Relaxed crystal structures

MnPdSb4 (P2/m), relaxed in r2SCAN:
{"group": "P2/m", "cell": {"a": 5.494, "b": 3.948, "c": 6.66, "beta": 89.76}, "sites": [["Mn", "1a", 0, 0, 0], ["Pd", "1h", 0.5, 0.5, 0.5], ["Sb", "2m", 0.2042, 0, 0.6322], ["Sb", "2n", 0.2956, 0.5, 0.1356]]}

Zr2MnSb3 (P-4m2), relaxed in r2SCAN:
{"group": "P-4m2", "cell": {"a": 3.982, "c": 8.705}, "sites": [["Mn", "1a", 0, 0, 0], ["Sb", "1b", 0.5, 0.5, 0], ["Zr", "2g", 0, 0.5, 0.2691], ["Sb", "2g", 0, 0.5, 0.6266]]}

LiMn3Sb2 (P4/nmm), relaxed in r2SCAN:
{"group": "P4/nmm", "origin": 2, "cell": {"a": 4.178, "c": 13.599}, "sites": [["Mn", "4f", 0.75, 0.25, 0.2442], ["Mn", "2c", 0.25, 0.25, 0.9041], ["Li", "2c", 0.25, 0.25, 0.4167], ["Sb", "2c", 0.25, 0.25, 0.1096], ["Sb", "2c", 0.25, 0.25, 0.6276]]}

Mn5CdSb3 (P4/nmm), relaxed in r2SCAN:
{"group": "P4/nmm", "origin": 2, "cell": {"a": 4.32, "c": 19.343}, "sites": [["Mn", "2a", 0.75, 0.25, 0], ["Mn", "4f", 0.75, 0.25, 0.3277], ["Mn", "2c", 0.25, 0.25, 0.0925], ["Mn", "2c", 0.25, 0.25, 0.7657], ["Cd", "2c", 0.25, 0.25, 0.4307], ["Sb", "2c", 0.25, 0.25, 0.2365], ["Sb", "2c", 0.25, 0.25, 0.5812], ["Sb", "2c", 0.25, 0.25, 0.91]]}

Mn5CuSb3 (P4/nmm), relaxed in r2SCAN:
{"group": "P4/nmm", "origin": 2, "cell": {"a": 4.149, "c": 19.397}, "sites": [["Mn", "2a", 0.75, 0.25, 0], ["Mn", "4f", 0.75, 0.25, 0.3413], ["Mn", "2c", 0.25, 0.25, 0.0993], ["Mn", "2c", 0.25, 0.25, 0.7611], ["Cu", "2c", 0.25, 0.25, 0.4258], ["Sb", "2c", 0.25, 0.25, 0.2425], ["Sb", "2c", 0.25, 0.25, 0.5639], ["Sb", "2c", 0.25, 0.25, 0.9053]]}

Ti3MnSb2 (P4/nmm), relaxed in r2SCAN:
{"group": "P4/nmm", "origin": 2, "cell": {"a": 4.026, "c": 14.2}, "sites": [["Ti", "4f", 0.75, 0.25, 0.2471], ["Ti", "2c", 0.25, 0.25, 0.5881], ["Mn", "2c", 0.25, 0.25, 0.9082], ["Sb", "2c", 0.25, 0.25, 0.103], ["Sb", "2c", 0.25, 0.25, 0.3908]]}

TiMnSb (P4/nmm), relaxed in r2SCAN:
{"group": "P4/nmm", "origin": 2, "cell": {"a": 4.092, "c": 6.945}, "sites": [["Ti", "2a", 0.75, 0.25, 0], ["Mn", "2c", 0.25, 0.25, 0.3136], ["Sb", "2c", 0.25, 0.25, 0.7131]]}

NbMnSb (P4/nmm), relaxed in r2SCAN:
{"group": "P4/nmm", "origin": 2, "cell": {"a": 4.124, "c": 7.004}, "sites": [["Nb", "2a", 0.75, 0.25, 0], ["Mn", "2c", 0.25, 0.25, 0.311], ["Sb", "2c", 0.25, 0.25, 0.7072]]}

Nb3MnSb2 (P21/m), relaxed in r2SCAN:
{"group": "P2_1/m", "cell": {"a": 3.695, "b": 4.411, "c": 14.433, "beta": 90.79}, "sites": [["Nb", "2e", 0.2344, 0.25, 0.241], ["Nb", "2e", 0.2624, 0.25, 0.7449], ["Nb", "2e", 0.7555, 0.25, 0.5859], ["Mn", "2e", 0.7224, 0.25, 0.0893], ["Sb", "2e", 0.7427, 0.25, 0.3918], ["Sb", "2e", 0.7714, 0.25, 0.8976]]}

TaMnSb (P4/nmm), relaxed in r2SCAN:
{"group": "P4/nmm", "origin": 2, "cell": {"a": 4.081, "c": 7.023}, "sites": [["Ta", "2a", 0.75, 0.25, 0], ["Mn", "2c", 0.25, 0.25, 0.3068], ["Sb", "2c", 0.25, 0.25, 0.7012]]}

TaMnSb (I4/mmm), relaxed in r2SCAN:
{"group": "I4/mmm", "cell": {"a": 4.069, "c": 14.072}, "sites": [["Ta", "4c", 0, 0.5, 0], ["Mn", "4e", 0, 0, 0.3498], ["Sb", "4e", 0, 0, 0.1521]]}
